Relaxed structures from a DFT study of a neutral Sb atom on Si's site in H-covered Si(001)-2×1, strained by −1.5% in its plane

They can include metastable forms, forms that only their symmetry keeps from distorting, and reference structures, such as a clean host or a free molecule. Many lattices were held, and may come from another functional. Learned potentials proposed many of the starting structures, and made any amorphous part.

A slab (48 H, 1 Sb and 223 Si atoms, net moment 1 μB), relaxed in r2SCAN+rVV10 with the first 64 atoms held:
272
Lattice="15.1441 0 0 0 15.1441 0 0 0 32.5" pbc="T T F"
H 1.122 1.893 6
H 2.664 1.893 6
H 4.908 1.893 6
H 6.45 1.893 6
H 8.694 1.893 6
H 10.236 1.893 6
H 12.48 1.893 6
H 14.022 1.893 6
H 1.122 5.679 6
H 2.664 5.679 6
H 4.908 5.679 6
H 6.45 5.679 6
H 8.694 5.679 6
H 10.236 5.679 6
H 12.48 5.679 6
H 14.022 5.679 6
H 1.122 9.465 6
H 2.664 9.465 6
H 4.908 9.465 6
H 6.45 9.465 6
H 8.694 9.465 6
H 10.236 9.465 6
H 12.48 9.465 6
H 14.022 9.465 6
H 1.122 13.251 6
H 2.664 13.251 6
H 4.908 13.251 6
H 6.45 13.251 6
H 8.694 13.251 6
H 10.236 13.251 6
H 12.48 13.251 6
H 14.022 13.251 6
Si 0 1.893 6.98
Si 3.786 1.893 6.98
Si 7.572 1.893 6.98
Si 11.358 1.893 6.98
Si 0 5.679 6.98
Si 3.786 5.679 6.98
Si 7.572 5.679 6.98
Si 11.358 5.679 6.98
Si 0 9.465 6.98
Si 3.786 9.465 6.98
Si 7.572 9.465 6.98
Si 11.358 9.465 6.98
Si 0 13.251 6.98
Si 3.786 13.251 6.98
Si 7.572 13.251 6.98
Si 11.358 13.251 6.98
Si 0 0 8.354
Si 3.786 0 8.354
Si 7.572 0 8.354
Si 11.358 0 8.354
Si 0 3.786 8.354
Si 3.786 3.786 8.354
Si 7.572 3.786 8.354
Si 11.358 3.786 8.354
Si 0 7.572 8.354
Si 3.786 7.572 8.354
Si 7.572 7.572 8.354
Si 11.358 7.572 8.354
Si 0 11.358 8.354
Si 3.786 11.358 8.354
Si 7.572 11.358 8.354
Si 11.358 11.358 8.354
Si 5.679 -0.001 9.726
Si 1.893 3.786 9.72
Si 5.679 3.785 9.726
Si 9.465 3.784 9.72
Si 13.252 3.785 9.726
Si 1.893 7.573 9.72
Si 5.679 7.574 9.726
Si 9.465 7.573 9.72
Si 13.252 7.573 9.726
Si 1.892 11.361 9.719
Si 5.679 11.36 9.726
Si 9.465 11.359 9.72
Si 13.252 11.361 9.725
Si 1.892 15.142 9.719
Si 9.465 15.142 9.72
Si 13.252 15.141 9.725
Si 1.889 1.89 11.087
Si 5.679 1.892 11.101
Si 9.466 1.891 11.09
Si 13.257 1.889 11.097
Si 1.891 5.68 11.089
Si 5.676 5.679 11.098
Si 9.468 5.678 11.088
Si 13.254 5.679 11.1
Si 1.888 9.469 11.086
Si 5.678 9.467 11.1
Si 9.465 9.466 11.09
Si 13.255 9.468 11.097
Si 1.893 13.252 11.092
Si 5.679 13.251 11.104
Si 9.466 13.251 11.093
Si 13.252 13.251 11.104
Si 0.008 1.891 12.471
Si 3.775 1.882 12.46
Si 7.579 1.888 12.468
Si 11.359 1.881 12.459
Si 0.007 5.68 12.472
Si 3.778 5.679 12.467
Si 7.578 5.679 12.461
Si 11.354 5.678 12.466
Si 0.006 9.469 12.47
Si 3.773 9.476 12.46
Si 7.577 9.471 12.468
Si 11.357 9.475 12.46
Si 11.352 13.25 12.471
Si 0.007 13.252 12.471
Si 3.78 13.252 12.472
Si 7.579 13.252 12.471
Si 0.012 0 13.845
Si 3.774 -0.001 13.846
Si 7.584 -0.001 13.847
Si 0.012 3.786 13.843
Si 3.757 3.776 13.825
Si 7.582 3.788 13.833
Si 11.366 3.774 13.824
Si 0.01 7.575 13.842
Si 3.756 7.584 13.825
Si 7.581 7.571 13.833
Si 11.364 7.582 13.825
Si 0.011 11.361 13.845
Si 3.773 11.36 13.846
Si 7.583 11.359 13.847
Si 11.349 11.358 13.846
Si 11.35 15.142 13.845
Si 1.893 -0.001 15.243
Si 9.48 3.748 15.206
Si 1.891 3.784 15.243
Si 5.665 3.752 15.165
Si 13.255 3.782 15.198
Si 1.889 7.577 15.242
Si 5.663 7.609 15.165
Si 9.478 7.607 15.207
Si 13.253 7.576 15.198
Si 1.892 11.362 15.243
Si 5.678 11.363 15.197
Si 9.465 11.361 15.241
Si 13.252 11.361 15.198
Si 5.679 15.142 15.197
Si 9.467 15.139 15.24
Si 13.253 15.142 15.198
Si 5.514 5.681 16.45
Si 9.629 5.677 16.507
Si 1.89 1.892 16.626
Si 5.67 1.887 16.57
Si 9.475 1.885 16.63
Si 13.256 1.89 16.564
Si 1.874 5.681 16.622
Si 13.27 5.679 16.558
Si 1.888 9.469 16.626
Si 5.667 9.473 16.57
Si 9.472 9.471 16.631
Si 13.254 9.468 16.564
Si 1.892 13.252 16.63
Si 5.677 13.252 16.569
Si 9.467 13.25 16.63
Si 13.253 13.252 16.566
Si 7.541 1.848 17.961
Si 3.811 1.888 17.975
Si 11.398 1.885 17.971
Si 15.113 1.889 17.973
Si 3.776 5.683 17.99
Sb 7.54 5.678 17.976
Si 11.434 5.68 17.987
Si 15.112 5.678 17.98
Si 3.809 9.477 17.975
Si 7.537 9.507 17.962
Si 11.396 9.475 17.971
Si 15.111 9.467 17.973
Si 7.54 13.25 17.969
Si 3.817 13.254 17.974
Si 11.392 13.253 17.971
Si 15.112 13.25 17.974
Si 3.828 3.779 19.349
Si 11.414 3.776 19.346
Si 15.099 3.781 19.348
Si 3.826 7.587 19.35
Si 11.412 7.585 19.345
Si 15.097 7.575 19.348
Si 15.096 11.358 19.349
Si 15.097 15.142 19.349
Si 3.83 -0.001 19.354
Si 3.829 11.366 19.353
Si 7.522 11.376 19.36
Si 11.406 11.364 19.35
Si 7.523 15.123 19.359
Si 11.407 15.141 19.35
Si 7.527 3.619 19.472
Si 7.523 7.736 19.473
Si 1.891 0 20.633
Si 1.891 3.785 20.635
Si 1.889 7.577 20.635
Si 1.89 11.361 20.633
Si 9.467 11.361 20.632
Si 9.469 15.141 20.632
Si 9.502 3.77 20.666
Si 9.499 7.588 20.666
Si 13.252 -0.001 20.816
Si 13.255 3.783 20.819
Si 13.253 7.575 20.818
Si 5.672 11.363 20.823
Si 13.25 11.359 20.816
Si 5.674 15.142 20.823
Si 5.642 3.77 20.857
Si 5.64 7.591 20.858
Si 1.895 1.891 21.976
Si 9.48 1.873 21.995
Si 1.892 5.681 21.97
Si 9.461 5.679 21.982
Si 1.892 9.471 21.975
Si 9.478 9.485 21.995
Si 1.888 13.253 21.974
Si 9.464 13.251 21.976
Si 13.252 1.89 22.228
Si 5.677 5.68 22.243
Si 13.25 5.679 22.222
Si 13.25 9.469 22.228
Si 5.673 13.252 22.236
Si 13.247 13.251 22.224
Si 5.667 1.875 22.255
Si 5.665 9.486 22.256
Si 0.102 1.895 23.479
Si 3.67 1.884 23.5
Si 7.677 1.891 23.488
Si 11.268 1.881 23.499
Si 0.101 5.682 23.476
Si 3.674 5.68 23.485
Si 7.675 5.682 23.49
Si 11.258 5.677 23.481
Si 0.101 9.47 23.479
Si 3.668 9.475 23.499
Si 7.676 9.473 23.488
Si 11.266 9.473 23.499
Si 11.255 13.249 23.48
Si 0.095 13.254 23.477
Si 3.674 13.251 23.486
Si 7.674 13.254 23.482
Si 0.681 0 24.724
Si 0.687 3.789 24.72
Si 3.085 3.786 24.729
Si 8.27 3.785 24.726
Si 10.669 3.784 24.724
Si 0.686 7.575 24.719
Si 3.084 7.573 24.728
Si 8.269 7.578 24.726
Si 10.668 7.571 24.724
Si 0.679 11.364 24.724
Si 3.076 11.367 24.737
Si 8.268 11.366 24.73
Si 10.668 11.365 24.736
Si 3.077 15.136 24.737
Si 8.269 15.142 24.73
Si 10.668 15.134 24.736
H 0.112 0.003 26.103
H 0.123 3.792 26.102
H 3.642 3.792 26.113
H 7.71 3.791 26.109
H 11.225 3.793 26.109
H 0.122 7.573 26.101
H 3.641 7.566 26.112
H 7.71 7.576 26.11
H 11.225 7.559 26.108
H 0.11 11.364 26.104
H 3.634 11.368 26.121
H 7.704 11.369 26.112
H 11.225 11.378 26.121
H 3.635 15.131 26.121
H 7.704 15.142 26.112
H 11.225 15.118 26.12

A slab (48 H, 1 Sb and 223 Si atoms, net moment 1 μB), relaxed in r2SCAN+rVV10 with the first 64 atoms held:
272
Lattice="15.1441 0 0 0 15.1441 0 0 0 32.5" pbc="T T F"
H 1.122 1.893 6
H 2.664 1.893 6
H 4.908 1.893 6
H 6.45 1.893 6
H 8.694 1.893 6
H 10.236 1.893 6
H 12.48 1.893 6
H 14.022 1.893 6
H 1.122 5.679 6
H 2.664 5.679 6
H 4.908 5.679 6
H 6.45 5.679 6
H 8.694 5.679 6
H 10.236 5.679 6
H 12.48 5.679 6
H 14.022 5.679 6
H 1.122 9.465 6
H 2.664 9.465 6
H 4.908 9.465 6
H 6.45 9.465 6
H 8.694 9.465 6
H 10.236 9.465 6
H 12.48 9.465 6
H 14.022 9.465 6
H 1.122 13.251 6
H 2.664 13.251 6
H 4.908 13.251 6
H 6.45 13.251 6
H 8.694 13.251 6
H 10.236 13.251 6
H 12.48 13.251 6
H 14.022 13.251 6
Si 0 1.893 6.98
Si 3.786 1.893 6.98
Si 7.572 1.893 6.98
Si 11.358 1.893 6.98
Si 0 5.679 6.98
Si 3.786 5.679 6.98
Si 7.572 5.679 6.98
Si 11.358 5.679 6.98
Si 0 9.465 6.98
Si 3.786 9.465 6.98
Si 7.572 9.465 6.98
Si 11.358 9.465 6.98
Si 0 13.251 6.98
Si 3.786 13.251 6.98
Si 7.572 13.251 6.98
Si 11.358 13.251 6.98
Si 0 0 8.354
Si 3.786 0 8.354
Si 7.572 0 8.354
Si 11.358 0 8.354
Si 0 3.786 8.354
Si 3.786 3.786 8.354
Si 7.572 3.786 8.354
Si 11.358 3.786 8.354
Si 0 7.572 8.354
Si 3.786 7.572 8.354
Si 7.572 7.572 8.354
Si 11.358 7.572 8.354
Si 0 11.358 8.354
Si 3.786 11.358 8.354
Si 7.572 11.358 8.354
Si 11.358 11.358 8.354
Si 1.893 0 9.722
Si 5.679 0.001 9.726
Si 9.465 0 9.721
Si 13.251 -0.001 9.728
Si 1.893 3.785 9.723
Si 5.674 3.77 9.719
Si 9.47 3.769 9.713
Si 13.251 3.783 9.729
Si 1.893 7.572 9.724
Si 5.681 7.573 9.723
Si 9.464 7.572 9.718
Si 13.251 7.571 9.73
Si 1.893 11.36 9.723
Si 5.674 11.376 9.718
Si 9.47 11.374 9.713
Si 13.251 11.359 9.729
Si 1.892 1.892 11.095
Si 5.676 1.889 11.111
Si 9.469 1.888 11.1
Si 13.253 1.891 11.106
Si 1.89 5.679 11.094
Si 5.645 5.667 11.081
Si 9.501 5.666 11.069
Si 13.256 5.677 11.106
Si 1.889 9.466 11.095
Si 5.643 9.479 11.079
Si 9.499 9.478 11.07
Si 13.254 9.465 11.106
Si 1.89 13.252 11.096
Si 5.675 13.257 11.111
Si 9.467 13.256 11.099
Si 13.252 13.251 11.105
Si 7.579 5.519 12.367
Si 7.575 9.626 12.366
Si 0.007 1.892 12.477
Si 3.776 1.89 12.477
Si 7.579 1.875 12.475
Si 11.356 1.889 12.478
Si 0.008 5.677 12.48
Si 3.771 5.67 12.483
Si 11.361 5.668 12.483
Si 0.006 9.467 12.48
Si 3.77 9.474 12.484
Si 11.36 9.473 12.483
Si 0.005 13.252 12.476
Si 3.775 13.255 12.477
Si 7.577 13.27 12.475
Si 11.354 13.254 12.477
Si 0.012 7.572 13.849
Si 3.732 7.572 13.843
Si 11.391 7.571 13.843
Si 0.01 0 13.851
Si 3.771 0.001 13.854
Si 7.581 0 13.862
Si 11.348 -0.001 13.855
Si 7.584 3.744 13.872
Si 0.012 3.784 13.851
Si 3.768 3.779 13.855
Si 11.356 3.778 13.856
Sb 7.586 7.573 13.863
Si 0.009 11.361 13.851
Si 3.766 11.366 13.854
Si 7.581 11.401 13.871
Si 11.353 11.365 13.855
Si 5.673 0.001 15.208
Si 13.252 0 15.206
Si 5.669 3.78 15.208
Si 13.258 3.783 15.21
Si 13.272 7.572 15.218
Si 5.667 11.366 15.208
Si 13.254 11.361 15.21
Si 1.889 0 15.25
Si 1.889 3.784 15.254
Si 9.477 3.779 15.254
Si 1.874 7.572 15.263
Si 5.515 7.574 15.334
Si 1.886 11.361 15.254
Si 9.474 11.363 15.253
Si 9.467 15.143 15.252
Si 9.634 7.57 15.378
Si 1.89 1.891 16.637
Si 5.677 1.89 16.58
Si 9.466 1.888 16.642
Si 13.253 1.89 16.576
Si 5.665 5.643 16.616
Si 1.89 5.674 16.641
Si 13.257 5.674 16.578
Si 1.889 9.471 16.64
Si 5.664 9.504 16.616
Si 13.255 9.47 16.578
Si 1.888 13.254 16.637
Si 5.674 13.257 16.58
Si 9.464 13.254 16.642
Si 13.25 13.253 16.575
Si 9.485 5.641 16.679
Si 9.483 9.501 16.678
Si 3.813 1.893 17.981
Si 7.539 1.892 17.981
Si 11.394 1.891 17.981
Si 15.111 1.89 17.983
Si 3.799 5.669 18.006
Si 7.543 5.679 17.996
Si 11.414 5.667 18.006
Si 15.113 5.675 17.988
Si 3.798 9.478 18.005
Si 7.541 9.463 17.996
Si 11.412 9.478 18.005
Si 15.111 9.467 17.987
Si 3.81 13.254 17.982
Si 7.537 13.251 17.98
Si 11.392 13.253 17.981
Si 15.109 13.251 17.982
Si 3.828 0.002 19.357
Si 7.522 -0.001 19.356
Si 11.404 0.001 19.357
Si 15.094 -0.001 19.358
Si 3.824 3.775 19.37
Si 7.525 3.78 19.362
Si 11.413 3.773 19.37
Si 15.095 3.78 19.36
Si 3.828 7.573 19.363
Si 7.523 7.571 19.367
Si 11.408 7.573 19.364
Si 15.095 7.571 19.357
Si 3.823 11.372 19.369
Si 7.522 11.363 19.361
Si 11.412 11.372 19.37
Si 15.094 11.361 19.359
Si 1.888 0 20.637
Si 9.463 0 20.634
Si 1.885 3.78 20.645
Si 9.466 3.784 20.638
Si 1.887 7.572 20.64
Si 9.467 7.573 20.64
Si 1.884 11.364 20.645
Si 9.464 11.361 20.637
Si 5.674 0 20.821
Si 13.249 -0.001 20.824
Si 5.676 3.784 20.825
Si 13.256 3.78 20.833
Si 5.674 7.572 20.828
Si 13.253 7.572 20.829
Si 5.675 11.36 20.825
Si 13.255 11.363 20.834
Si 1.887 1.888 21.981
Si 9.462 1.891 21.976
Si 1.888 5.677 21.977
Si 9.463 5.678 21.975
Si 1.888 9.466 21.976
Si 9.463 9.468 21.975
Si 1.886 13.256 21.981
Si 9.462 13.254 21.975
Si 5.676 1.89 22.231
Si 13.251 1.888 22.238
Si 5.675 5.677 22.232
Si 13.249 5.677 22.235
Si 5.674 9.467 22.232
Si 13.25 9.466 22.235
Si 5.675 13.253 22.231
Si 13.251 13.255 22.239
Si 0.101 1.89 23.491
Si 3.679 1.89 23.483
Si 7.673 1.893 23.481
Si 11.25 1.891 23.483
Si 0.101 5.68 23.485
Si 3.677 5.677 23.482
Si 7.672 5.679 23.48
Si 11.251 5.678 23.482
Si 0.101 9.467 23.485
Si 3.677 9.464 23.481
Si 7.672 9.467 23.48
Si 11.251 9.465 23.482
Si 0.101 13.257 23.491
Si 3.679 13.251 23.483
Si 7.672 13.253 23.481
Si 11.25 13.251 23.482
Si 0.695 0.001 24.735
Si 3.094 -0.001 24.728
Si 8.261 0.001 24.724
Si 10.66 -0.001 24.725
Si 0.692 3.787 24.726
Si 3.091 3.784 24.724
Si 8.261 3.787 24.722
Si 10.66 3.784 24.723
Si 0.691 7.573 24.726
Si 3.09 7.571 24.724
Si 8.261 7.573 24.721
Si 10.66 7.572 24.722
Si 0.69 11.36 24.726
Si 3.089 11.357 24.724
Si 8.261 11.36 24.722
Si 10.66 11.358 24.723
H 0.14 0.003 26.121
H 3.655 -0.001 26.111
H 7.702 0 26.108
H 0.136 3.789 26.111
H 3.65 3.784 26.108
H 7.702 3.788 26.106
H 11.217 3.784 26.107
H 0.135 7.574 26.111
H 3.649 7.571 26.107
H 7.702 7.573 26.105
H 11.217 7.571 26.106
H 0.135 11.357 26.112
H 3.649 11.355 26.107
H 7.703 11.359 26.106
H 11.216 11.357 26.108
H 11.216 15.142 26.11

A slab (47 H, 1 Sb and 223 Si atoms), relaxed in r2SCAN+rVV10 with the first 64 atoms held:
271
Lattice="15.1441 0 0 0 15.1441 0 0 0 32.5" pbc="T T F"
H 1.122 1.893 6
H 2.664 1.893 6
H 4.908 1.893 6
H 6.45 1.893 6
H 8.694 1.893 6
H 10.236 1.893 6
H 12.48 1.893 6
H 14.022 1.893 6
H 1.122 5.679 6
H 2.664 5.679 6
H 4.908 5.679 6
H 6.45 5.679 6
H 8.694 5.679 6
H 10.236 5.679 6
H 12.48 5.679 6
H 14.022 5.679 6
H 1.122 9.465 6
H 2.664 9.465 6
H 4.908 9.465 6
H 6.45 9.465 6
H 8.694 9.465 6
H 10.236 9.465 6
H 12.48 9.465 6
H 14.022 9.465 6
H 1.122 13.251 6
H 2.664 13.251 6
H 4.908 13.251 6
H 6.45 13.251 6
H 8.694 13.251 6
H 10.236 13.251 6
H 12.48 13.251 6
H 14.022 13.251 6
Si 0 1.893 6.98
Si 3.786 1.893 6.98
Si 7.572 1.893 6.98
Si 11.358 1.893 6.98
Si 0 5.679 6.98
Si 3.786 5.679 6.98
Si 7.572 5.679 6.98
Si 11.358 5.679 6.98
Si 0 9.465 6.98
Si 3.786 9.465 6.98
Si 7.572 9.465 6.98
Si 11.358 9.465 6.98
Si 0 13.251 6.98
Si 3.786 13.251 6.98
Si 7.572 13.251 6.98
Si 11.358 13.251 6.98
Si 0 0 8.354
Si 3.786 0 8.354
Si 7.572 0 8.354
Si 11.358 0 8.354
Si 0 3.786 8.354
Si 3.786 3.786 8.354
Si 7.572 3.786 8.354
Si 11.358 3.786 8.354
Si 0 7.572 8.354
Si 3.786 7.572 8.354
Si 7.572 7.572 8.354
Si 11.358 7.572 8.354
Si 0 11.358 8.354
Si 3.786 11.358 8.354
Si 7.572 11.358 8.354
Si 11.358 11.358 8.354
Si 1.893 0 9.72
Si 5.679 0 9.727
Si 9.465 0 9.72
Si 13.251 0 9.727
Si 1.893 3.786 9.72
Si 5.679 3.786 9.727
Si 9.465 3.786 9.72
Si 13.251 3.786 9.727
Si 1.893 7.572 9.72
Si 5.679 7.572 9.727
Si 9.465 7.572 9.72
Si 13.251 7.572 9.726
Si 1.893 11.359 9.721
Si 5.679 11.358 9.727
Si 9.465 11.358 9.72
Si 13.251 11.358 9.727
Si 1.894 1.893 11.089
Si 5.679 1.893 11.101
Si 9.465 1.893 11.089
Si 13.252 1.893 11.101
Si 1.893 5.679 11.089
Si 5.679 5.679 11.1
Si 9.465 5.679 11.089
Si 13.251 5.679 11.101
Si 1.893 9.465 11.089
Si 5.679 9.465 11.101
Si 9.465 9.465 11.089
Si 13.251 9.465 11.1
Si 1.893 13.252 11.089
Si 5.679 13.251 11.101
Si 9.465 13.251 11.089
Si 13.251 13.251 11.101
Si 0.007 1.893 12.467
Si 3.78 1.893 12.468
Si 7.579 1.893 12.467
Si 11.351 1.893 12.467
Si 0.007 5.679 12.467
Si 3.78 5.68 12.467
Si 7.579 5.679 12.467
Si 11.351 5.679 12.467
Si 0.007 9.465 12.466
Si 3.779 9.466 12.467
Si 7.579 9.465 12.467
Si 11.351 9.465 12.467
Si 0.007 13.251 12.467
Si 3.78 13.252 12.467
Si 7.579 13.251 12.467
Si 11.351 13.251 12.467
Si 0.012 0 13.84
Si 3.777 0 13.84
Si 7.583 0 13.84
Si 11.348 0 13.84
Si 0.012 3.786 13.839
Si 3.775 3.787 13.839
Si 7.582 3.787 13.839
Si 11.347 3.786 13.839
Si 0.011 7.572 13.839
Si 3.776 7.573 13.839
Si 7.582 7.572 13.84
Si 11.347 7.572 13.839
Si 0.012 11.358 13.839
Si 3.776 11.359 13.839
Si 7.583 11.358 13.839
Si 11.348 11.358 13.839
Si 1.895 0 15.235
Si 5.681 0 15.191
Si 9.466 0 15.234
Si 13.252 0 15.19
Si 1.893 3.787 15.234
Si 5.679 3.787 15.19
Si 9.465 3.787 15.233
Si 13.252 3.787 15.188
Si 1.894 7.573 15.234
Si 5.679 7.573 15.191
Si 9.465 7.572 15.234
Si 13.251 7.572 15.189
Si 1.894 11.358 15.234
Si 5.679 11.358 15.19
Si 9.465 11.358 15.234
Si 13.252 11.358 15.189
Si 1.894 1.894 16.615
Si 5.68 1.894 16.554
Si 9.466 1.894 16.615
Si 13.252 1.894 16.552
Si 1.894 5.68 16.616
Si 5.68 5.679 16.554
Si 9.465 5.679 16.615
Si 13.252 5.679 16.552
Si 1.894 9.465 16.616
Si 5.68 9.466 16.554
Si 9.465 9.465 16.615
Si 13.252 9.466 16.552
Si 1.895 13.251 16.616
Si 5.681 13.25 16.554
Si 9.466 13.251 16.616
Si 13.253 13.251 16.553
Si 3.82 1.895 17.957
Si 7.541 1.895 17.958
Si 11.392 1.894 17.955
Si 15.113 1.894 17.956
Si 3.819 5.68 17.958
Si 7.54 5.679 17.958
Si 11.391 5.678 17.956
Si 15.112 5.68 17.957
Si 3.82 9.465 17.958
Si 7.54 9.466 17.958
Si 11.392 9.466 17.955
Si 15.112 9.465 17.956
Si 7.541 13.25 17.958
Si 3.82 13.25 17.958
Si 11.392 13.25 17.956
Si 15.113 13.251 17.956
Si 3.833 0 19.327
Si 7.524 0.001 19.328
Si 11.409 0.001 19.325
Si 15.096 0.001 19.328
Si 3.836 3.788 19.331
Si 7.527 3.788 19.333
Si 11.405 3.786 19.33
Si 15.098 3.787 19.329
Si 3.835 7.572 19.332
Si 7.522 7.573 19.331
Si 11.408 7.572 19.326
Si 15.096 7.573 19.33
Si 3.837 11.357 19.331
Si 7.528 11.357 19.334
Si 11.406 11.358 19.33
Si 15.098 11.359 19.329
Si 1.893 0.001 20.605
Si 9.468 0.001 20.599
Si 1.894 3.788 20.606
Si 9.467 3.79 20.612
Si 1.893 7.573 20.607
Si 9.467 7.573 20.601
Si 1.895 11.358 20.606
Si 9.468 11.355 20.612
Si 5.678 0 20.791
Si 13.251 0 20.793
Si 5.682 3.788 20.797
Si 13.252 3.784 20.792
Si 5.679 7.573 20.799
Si 13.25 7.572 20.794
Si 5.682 11.358 20.798
Si 13.252 11.359 20.792
Si 1.894 1.894 21.943
Si 9.468 1.89 21.941
Si 1.893 5.68 21.944
Si 9.468 5.689 21.946
Si 1.893 9.466 21.945
Si 9.469 9.456 21.947
Si 1.894 13.252 21.943
Si 9.468 13.255 21.94
Si 5.679 1.891 22.199
Si 13.252 1.892 22.199
Si 5.679 5.681 22.207
Si 13.25 5.677 22.198
Si 5.679 9.465 22.207
Si 13.25 9.467 22.198
Si 5.679 13.254 22.199
Si 13.252 13.252 22.199
Si 0.104 1.894 23.448
Si 3.683 1.894 23.449
Si 7.677 1.882 23.443
Si 11.256 1.892 23.448
Si 0.102 5.679 23.449
Si 7.683 5.666 23.441
Si 0.102 9.466 23.449
Si 7.684 9.48 23.441
Si 0.104 13.252 23.448
Si 3.683 13.253 23.449
Si 7.677 13.264 23.442
Si 11.256 13.254 23.448
Si 3.681 5.682 23.453
Si 11.253 5.675 23.451
Si 3.681 9.466 23.454
Si 11.253 9.469 23.452
Si 0.694 0.001 24.689
Si 3.093 0.002 24.689
Si 8.268 0.001 24.691
Si 10.666 0.001 24.69
Si 0.694 3.786 24.689
Si 3.092 3.787 24.691
Si 8.259 3.771 24.677
Si 10.658 3.781 24.689
Si 0.688 7.572 24.691
Si 3.087 7.573 24.695
Si 10.732 7.572 24.708
Si 0.693 11.359 24.689
Si 3.092 11.361 24.691
Si 8.26 11.374 24.677
Si 10.658 11.364 24.688
Sb 8.108 7.573 25.151
H 11.39 7.572 26.049
H 0.136 0.001 26.072
H 3.651 0.001 26.073
H 7.706 0 26.073
H 11.226 0.001 26.073
H 0.135 3.785 26.073
H 3.649 3.785 26.075
H 7.696 3.784 26.059
H 11.214 3.783 26.073
H 0.129 7.572 26.074
H 3.649 7.572 26.077
H 0.135 11.36 26.073
H 3.648 11.362 26.075
H 7.696 11.362 26.059
H 11.215 11.363 26.073
